Relaxed structures: MoS2 on CdPSe3

In the stack, the two sheets are strained by up to about 3% to share a cell.

The stack (Cd6Mo13P6S26Se18), relaxed in r2SCAN+rVV10:
69
Lattice="11.3724 0 0 5.6862 9.8488 0 0 0 24.1352" pbc="T T F"
Se 1.957 1.016 7.006
Se 5.588 1.081 7.006
Se 9.514 1.187 7.006
Se 7.642 4.3 7.005
Se 11.274 4.364 7.005
Se 3.828 4.469 7.006
Se 5.588 7.646 7.005
Se 13.328 7.581 7.005
Se 9.515 7.752 7.004
P 9.476 3.284 7.642
P 3.791 6.566 7.642
P 9.477 9.848 7.642
Cd 1.895 3.284 8.714
Cd 7.582 6.566 8.715
Cd 13.267 9.848 8.715
Cd 0 0 8.829
Cd 5.686 3.283 8.831
Cd 11.372 6.566 8.832
P 9.476 3.287 9.901
P 3.789 6.565 9.902
P 9.479 9.846 9.902
Se 3.756 2.094 10.545
Se 7.677 2.207 10.542
Se 11.313 2.269 10.533
Se 9.443 5.385 10.544
Se 5.624 5.548 10.546
Se 13.366 5.487 10.549
Se 15.122 8.664 10.538
Se 7.678 8.762 10.535
Se 11.313 8.829 10.547
S 5.12 0.425 14.014
S 8.185 1.175 14.018
S 11.246 1.934 14.029
S 2.93 2.698 14.02
S 5.996 3.453 14.013
S 9.057 4.205 14.017
S 12.116 4.966 14.016
S 3.809 5.727 14.013
S 6.873 6.485 14.014
S 9.932 7.242 14.011
S 12.995 7.998 14.012
S 16.062 8.758 14.022
S 7.746 9.519 14.025
Mo 0.311 0.17 15.587
Mo 3.372 0.93 15.582
Mo 6.434 1.685 15.578
Mo 9.495 2.441 15.583
Mo 12.556 3.201 15.584
Mo 4.247 3.959 15.578
Mo 7.308 4.715 15.577
Mo 10.368 5.473 15.578
Mo 13.431 6.23 15.577
Mo 5.123 6.988 15.579
Mo 8.184 7.747 15.579
Mo 11.245 8.504 15.576
Mo 14.308 9.259 15.58
S 5.123 0.423 17.141
S 8.182 1.179 17.142
S 11.244 1.938 17.147
S 2.935 2.696 17.143
S 5.998 3.453 17.14
S 9.057 4.21 17.142
S 12.118 4.971 17.142
S 3.809 5.726 17.141
S 6.872 6.483 17.14
S 9.933 7.241 17.14
S 12.995 7.996 17.14
S 16.056 8.754 17.144
S 7.747 9.514 17.145
